Relaxed structures: R-3m BaGeF6(11-20) on R-3 BaSnF6(11-20)

1 cell of BaGeF6(11-20) on 1 of BaSnF6(11-20), with [1-10-1] along [1-10-1]; the film is strained by +3.7% and +0.7% in the plane and −0.9% along its normal. The learned potential PET-MAD placed the film on the substrate, for up to three pairs of terminations. DFT then relaxed up to 6 Å on each side of the interface, with the rest of the substrate held and the rest of the film rigid, and the same atoms of each slab alone.

The interface (10 Ba, 60 F, 5 Ge and 5 Sn atoms), relaxed in r2SCAN+rVV10:
80
Lattice="4.8797 0 0 -1.2212 6.3382 0 0 0 50.4" pbc="T T F"
F 0.851 2.129 7.405
F 3.311 3.863 7.714
F 1.042 4.99 8.392
Sn 1.802 3.184 8.756
Ba -1.204 6.325 8.978
F 2.617 1.412 9.194
F 0.311 2.666 9.965
F 2.727 4.037 10.316
F 0.281 5.479 11.076
F 4.01 0.502 11.497
F 1.764 1.794 12.147
Ba 4.259 3.169 12.512
Sn 1.22 6.334 12.593
F 1.898 4.525 12.992
F -0.356 5.825 13.664
F 3.391 0.873 14.079
F 0.878 2.297 14.736
F 3.403 3.682 15.151
F 1.15 4.983 15.822
Ba 0 0 16.237
Sn 1.829 3.169 16.237
F 2.508 1.356 16.652
F 0.255 2.656 17.324
F 2.781 4.042 17.739
F 0.267 5.466 18.395
F 4.014 0.513 18.811
F 1.761 1.814 19.482
Sn 2.441 0.005 19.891
Ba -0.611 3.175 19.897
F 1.894 4.537 20.314
F -0.336 5.84 20.995
F 3.392 0.866 21.39
F 0.856 2.322 22.084
F 3.391 3.705 22.463
F 1.138 4.974 23.225
Ba 0.001 0.006 23.601
Sn 1.846 3.167 23.562
F 2.529 1.362 23.934
F 0.326 2.642 24.714
F 2.845 3.993 25.048
F 0.258 5.648 25.861
F 3.809 0.463 26.125
F 1.761 1.651 26.981
Ba -0.608 3.171 27.241
Ge 1.234 6.332 27.214
F 1.896 4.674 27.468
F -0.106 5.871 28.34
F 3.442 0.673 28.564
F 0.745 2.531 29.56
F 3.088 3.679 29.626
F 1.14 4.809 30.741
Ba 0.006 0.005 30.813
Ge 1.86 3.157 30.839
F 2.549 1.499 30.93
F 0.659 2.629 32.082
F 3.009 3.79 32.08
F 3.62 0.621 33.182
F 0.05 5.798 33.18
Ge 2.445 0.039 34.432
F 1.738 1.704 34.433
Ba -0.604 3.21 34.431
F 1.935 4.714 34.432
F 3.62 0.621 35.681
F 0.049 5.798 35.683
F 0.66 2.629 36.781
F 3.009 3.79 36.783
F 2.538 1.55 38.029
Ge 1.835 3.207 38.017
F 1.132 4.864 38.03
Ba 0.003 0.038 38.093
F 0.668 2.63 39.274
F 2.999 3.784 39.275
F 3.559 0.672 40.446
F 0.112 5.744 40.442
Ba -0.603 3.208 41.586
F 1.599 1.657 41.722
F 2.069 4.752 41.722
Ge 2.444 0.036 41.752
F 3.557 0.76 42.93
F 0.107 5.648 42.928

The strained slab of R-3m BaGeF6(11-20) alone (5 Ba, 30 F and 5 Ge atoms), relaxed in r2SCAN+rVV10:
40
Lattice="4.8797 0 0 -1.2212 6.3382 0 0 0 30.24" pbc="T T F"
F 3.558 0.764 6.622
F 0.107 5.653 6.623
Ge 2.444 0.041 7.8
F 1.598 1.663 7.827
F 2.067 4.755 7.829
Ba -0.605 3.213 7.965
F 3.558 0.674 9.104
F 0.112 5.748 9.11
F 0.667 2.635 10.276
F 2.998 3.787 10.274
Ba 0.001 0.043 11.462
F 2.536 1.557 11.523
Ge 1.832 3.212 11.534
F 1.128 4.867 11.521
F 0.657 2.633 12.77
F 3.007 3.795 12.768
F 3.618 0.625 13.87
F 0.048 5.803 13.868
Ge 2.443 0.044 15.121
F 1.736 1.708 15.121
Ba -0.606 3.214 15.12
F 1.933 4.718 15.121
F 3.618 0.626 16.37
F 0.047 5.802 16.371
F 0.658 2.634 17.47
F 3.007 3.794 17.472
F 2.536 1.554 18.717
Ge 1.833 3.211 18.705
F 1.13 4.868 18.718
Ba 0.001 0.043 18.781
F 0.666 2.634 19.962
F 2.997 3.789 19.964
F 3.557 0.676 21.135
F 0.11 5.749 21.131
Ba -0.605 3.213 22.274
Ge 2.442 0.041 22.44
F 1.597 1.662 22.411
F 2.067 4.757 22.41
F 3.555 0.765 23.618
F 0.105 5.653 23.616
